Relaxed structures: Pmc21 AlInN2(110) [wurtzite (10-10)] on P42/mnm TiO2(101)

2 cells of AlInN2(110) on 3 of TiO2(101), with [001] along [10-1]; the film is strained by +3.7% and +1.7% in the plane and −1.9% along its normal. The learned potential PET-MAD placed the film on the substrate, for up to three pairs of terminations. DFT then relaxed up to 6 Å on each side of the interface, with the rest of the substrate held and the rest of the film rigid, and the same atoms of each slab alone.

The interface (28 Al, 28 In, 56 N, 96 O and 48 Ti atoms), relaxed in r2SCAN+rVV10:
256
Lattice="0 5.4581 0 -13.7624 0 0 0 0 51.84" pbc="T T F"
O -12.801 1.795 6.773
O -8.214 1.795 6.773
O -3.626 1.795 6.773
O -12.432 4.523 6.774
O -7.845 4.523 6.774
O -3.257 4.523 6.774
Ti -13.534 0.342 7.578
Ti -8.947 0.342 7.578
Ti -4.359 0.342 7.578
Ti -11.697 3.07 7.578
Ti -7.109 3.07 7.578
Ti -2.522 3.07 7.578
O -10.566 1.435 8.218
O -5.978 1.435 8.218
O -1.391 1.435 8.218
O -10.079 4.165 8.219
O -5.492 4.165 8.219
O -0.904 4.165 8.219
O -12.839 0.213 9.251
O -8.252 0.213 9.251
O -3.664 0.213 9.251
O -12.393 2.943 9.251
O -7.805 2.943 9.251
O -3.218 2.943 9.251
Ti -11.362 1.361 9.931
Ti -6.774 1.361 9.931
Ti -2.187 1.361 9.931
Ti -9.282 4.089 9.928
Ti -4.694 4.089 9.928
Ti -0.107 4.089 9.928
O -10.088 2.569 10.72
O -5.501 2.569 10.72
O -0.913 2.569 10.72
O -10.556 5.298 10.72
O -5.969 5.298 10.72
O -1.381 5.298 10.72
O -12.358 1.347 11.688
O -7.771 1.347 11.688
O -3.183 1.347 11.688
O -12.872 4.076 11.69
O -8.284 4.076 11.69
O -3.697 4.076 11.69
Ti -9.175 2.554 12.456
Ti -4.588 2.554 12.456
Ti 0 2.554 12.456
Ti -11.469 5.283 12.456
Ti -6.881 5.283 12.456
Ti -2.294 5.283 12.456
O -10.073 0.998 13.213
O -5.485 0.998 13.213
O -0.898 0.998 13.213
O -10.571 3.727 13.213
O -5.983 3.727 13.213
O -1.396 3.727 13.213
O -12.864 2.507 14.186
O -8.277 2.507 14.186
O -3.689 2.507 14.186
O -12.367 5.237 14.186
O -7.779 5.237 14.186
O -3.192 5.237 14.186
Ti -9.175 0.952 14.942
Ti -4.588 0.952 14.942
Ti 0 0.952 14.942
Ti -11.469 3.681 14.942
Ti -6.881 3.681 14.942
Ti -2.294 3.681 14.942
O -10.571 2.125 15.698
O -5.983 2.125 15.698
O -1.396 2.125 15.698
O -10.073 4.854 15.698
O -5.485 4.854 15.698
O -0.898 4.854 15.698
O -12.864 0.905 16.671
O -8.277 0.905 16.671
O -3.689 0.905 16.671
O -12.367 3.634 16.671
O -7.779 3.634 16.671
O -3.192 3.634 16.671
Ti -11.469 2.078 17.428
Ti -6.881 2.078 17.428
Ti -2.294 2.078 17.428
Ti -9.175 4.807 17.428
Ti -4.588 4.807 17.428
Ti 0 4.807 17.428
O -10.571 0.522 18.184
O -5.983 0.522 18.184
O -1.396 0.522 18.184
O -10.073 3.251 18.184
O -5.485 3.251 18.184
O -0.898 3.251 18.184
O -12.367 2.032 19.157
O -7.779 2.032 19.157
O -3.192 2.032 19.157
O -12.864 4.761 19.157
O -8.277 4.761 19.157
O -3.689 4.761 19.157
Ti -11.469 0.476 19.913
Ti -6.881 0.476 19.913
Ti -2.294 0.476 19.913
Ti -9.175 3.205 19.913
Ti -4.588 3.205 19.913
Ti 0 3.205 19.913
O -5.511 1.644 20.627
O -0.906 1.64 20.62
O -10.073 1.641 20.672
O -10.532 4.412 20.686
O -6.009 4.379 20.732
O -1.459 4.353 20.701
O -3.258 0.411 21.604
O -12.32 0.458 21.64
O -8.3 3.128 21.647
O -12.857 3.188 21.598
O -3.763 3.156 21.71
O -7.787 0.431 21.75
Ti -9.256 1.606 22.29
Ti -13.658 1.687 22.334
Ti -2.432 4.321 22.322
Ti -6.856 4.387 22.454
Ti -11.279 4.534 22.5
Ti -4.55 1.46 22.57
O -1.422 2.811 23.02
O -1.001 0.06 23.1
O -6.042 2.634 23.138
O -10.529 2.798 23.136
O -9.992 0.152 23.261
O -5.551 5.436 23.301
O -12.969 1.641 24.016
O -3.576 1.517 24.084
O -12.37 4.421 24.063
O -7.813 4.058 24.208
O -3.232 4.199 24.403
Ti -2.049 2.687 24.712
Ti -0.191 5.39 24.694
Ti -6.633 2.512 24.846
Ti -11.503 2.807 24.764
O -8.154 1.462 25.3
O -0.786 3.855 25.449
Ti -8.834 4.993 25.427
Ti -4.54 5.163 25.406
O -10.226 3.962 25.527
O -1.326 1.204 25.613
O -5.831 3.914 25.718
O -5.427 1.405 25.844
O -11.397 1.622 26.017
N -8.313 4.806 27.352
N -4.317 5.15 27.383
In -8.196 1.548 27.559
Al -4.739 1.53 27.56
In -1.261 1.435 27.739
Al -11.53 1.4 27.753
N -11.385 5.062 27.837
N -1.337 4.854 28.089
N -3.197 2.381 28.192
In -6.282 4.301 28.202
N -9.957 2.317 28.371
In -13.165 4.218 28.446
Al -9.918 4.209 28.433
N -13.134 2.051 28.532
N -6.319 2.1 28.455
Al -2.986 4.259 28.46
Al -6.374 1.5 30.311
In -3.037 1.499 30.277
N -9.908 4.726 30.312
N -3.199 4.765 30.317
N -6.236 5.044 30.255
Al -13.231 1.479 30.356
In -9.879 1.46 30.356
N -13.069 5.06 30.488
N -11.696 2.321 31.121
N -4.863 2.315 31.095
In -1.192 4.268 31.144
N -1.135 2.032 31.229
Al -11.572 4.222 31.224
In -8.018 4.209 31.199
Al -4.763 4.225 31.202
N -7.965 2.004 31.253
In -11.596 1.507 33.086
Al -8.065 1.469 33.099
In -4.715 1.507 33.086
Al -1.184 1.469 33.099
N -11.673 4.756 33.055
N -4.792 4.756 33.055
N -7.95 5.02 33.19
N -1.069 5.02 33.19
N -13.433 2.313 33.905
N -6.552 2.313 33.905
N -9.688 1.998 34.044
N -2.807 1.998 34.044
Al -13.303 4.22 33.999
In -9.771 4.208 34.013
Al -6.421 4.22 33.999
In -2.89 4.208 34.013
In -13.286 1.507 35.886
Al -9.756 1.469 35.9
In -6.405 1.507 35.886
Al -2.874 1.469 35.9
N -13.363 4.756 35.856
N -6.482 4.756 35.856
N -9.64 5.02 35.991
N -2.759 5.02 35.991
N -8.242 2.313 36.706
N -1.361 2.313 36.706
N -11.378 1.998 36.845
N -4.497 1.998 36.845
In -11.461 4.208 36.814
Al -8.112 4.22 36.8
In -4.58 4.208 36.814
Al -1.23 4.22 36.8
Al -11.446 1.469 38.7
In -8.095 1.507 38.687
Al -4.565 1.469 38.7
In -1.214 1.507 38.687
N -8.172 4.756 38.656
N -1.291 4.756 38.656
N -11.33 5.02 38.791
N -4.449 5.02 38.791
N -9.932 2.313 39.506
N -3.051 2.313 39.506
N -13.068 1.998 39.645
N -6.187 1.998 39.645
In -13.151 4.208 39.614
Al -9.802 4.22 39.6
In -6.27 4.208 39.614
Al -2.921 4.22 39.6
Al -13.132 1.495 41.495
In -9.808 1.528 41.518
Al -6.251 1.495 41.495
In -2.927 1.528 41.518
N -9.881 4.765 41.458
N -2.999 4.765 41.458
N -13.025 5.037 41.596
N -6.144 5.037 41.596
N -11.639 2.319 42.319
N -4.758 2.319 42.319
In -7.984 4.218 42.348
In -1.103 4.218 42.348
N -7.872 2.017 42.394
N -0.991 2.017 42.394
Al -11.496 4.21 42.354
Al -4.615 4.21 42.354
N -11.563 4.817 44.238
N -4.682 4.817 44.238
Al -7.943 1.551 44.316
Al -1.062 1.551 44.316
In -11.548 1.559 44.392
In -4.667 1.559 44.392
N -7.842 5.088 44.427
N -0.961 5.088 44.427
Al -13.193 4.124 44.823
Al -6.312 4.124 44.823
N -9.593 2.096 44.994
N -2.712 2.096 44.994
In -9.665 4.146 45.024
In -2.783 4.146 45.024
N -13.354 2.378 45.083
N -6.473 2.378 45.083

The strained slab of Pmc21 AlInN2(110) [wurtzite (10-10)] alone (28 Al, 28 In and 56 N atoms), relaxed in r2SCAN+rVV10:
112
Lattice="0 5.4581 0 -13.7624 0 0 0 0 30.72" pbc="T T F"
N -11.386 5.097 6.614
N -4.505 5.097 6.614
In -8.2 1.4 6.682
In -1.319 1.4 6.682
N -8.266 4.806 6.721
N -1.385 4.806 6.721
Al -11.554 1.383 6.881
Al -4.673 1.383 6.881
N -10.02 2.347 7.283
N -3.139 2.347 7.284
In -13.191 4.272 7.312
In -6.31 4.272 7.312
Al -9.92 4.27 7.385
Al -3.038 4.27 7.385
N -13.186 2.073 7.472
N -6.305 2.073 7.472
N -9.994 4.74 9.315
N -3.113 4.741 9.315
Al -13.257 1.476 9.351
In -9.887 1.479 9.354
Al -6.375 1.476 9.351
In -3.005 1.479 9.354
N -13.104 5.046 9.393
N -6.223 5.046 9.393
N -11.726 2.313 10.107
N -4.845 2.313 10.107
Al -11.613 4.229 10.213
In -8.054 4.242 10.18
Al -4.731 4.229 10.213
In -1.173 4.242 10.18
N -7.99 2.021 10.254
N -1.109 2.021 10.254
In -11.596 1.502 12.096
Al -8.065 1.464 12.109
In -4.714 1.502 12.096
Al -1.184 1.464 12.109
N -11.672 4.751 12.065
N -4.791 4.751 12.065
N -7.949 5.015 12.2
N -1.068 5.015 12.2
N -13.433 2.309 12.915
N -6.551 2.309 12.915
Al -13.302 4.216 13.009
In -9.77 4.204 13.023
Al -6.421 4.216 13.009
In -2.889 4.204 13.023
N -9.687 1.994 13.054
N -2.806 1.994 13.054
In -13.286 1.502 14.896
Al -9.755 1.464 14.91
In -6.405 1.502 14.896
Al -2.874 1.464 14.91
N -13.363 4.751 14.866
N -6.481 4.751 14.866
N -9.64 5.015 15.001
N -2.759 5.015 15.001
N -8.242 2.309 15.716
N -1.36 2.309 15.716
In -11.461 4.204 15.824
Al -8.111 4.216 15.81
In -4.579 4.204 15.824
Al -1.23 4.216 15.81
N -11.378 1.994 15.855
N -4.496 1.994 15.855
Al -11.446 1.464 17.71
In -8.095 1.502 17.696
Al -4.564 1.464 17.71
In -1.214 1.502 17.696
N -8.172 4.751 17.666
N -1.29 4.751 17.666
N -11.33 5.015 17.801
N -4.449 5.015 17.801
N -9.932 2.309 18.516
N -3.051 2.309 18.516
In -13.151 4.204 18.624
Al -9.801 4.216 18.61
In -6.27 4.204 18.624
Al -2.92 4.216 18.61
N -13.068 1.994 18.655
N -6.187 1.994 18.655
Al -13.132 1.49 20.505
In -9.808 1.523 20.528
Al -6.25 1.49 20.505
In -2.926 1.523 20.528
N -9.88 4.76 20.468
N -2.999 4.76 20.468
N -13.025 5.033 20.606
N -6.144 5.033 20.606
N -11.638 2.315 21.329
N -4.757 2.315 21.329
N -7.871 2.013 21.404
N -0.99 2.013 21.404
Al -11.495 4.206 21.364
In -7.984 4.214 21.358
Al -4.614 4.206 21.364
In -1.102 4.214 21.358
N -11.563 4.812 23.248
N -4.682 4.812 23.248
Al -7.943 1.547 23.327
Al -1.061 1.547 23.327
In -11.547 1.555 23.402
In -4.666 1.555 23.402
N -7.842 5.083 23.437
N -0.96 5.083 23.437
Al -13.192 4.12 23.833
Al -6.311 4.12 23.833
N -9.593 2.091 24.004
N -2.712 2.091 24.004
In -9.664 4.142 24.034
In -2.783 4.142 24.034
N -13.354 2.373 24.093
N -6.473 2.373 24.093
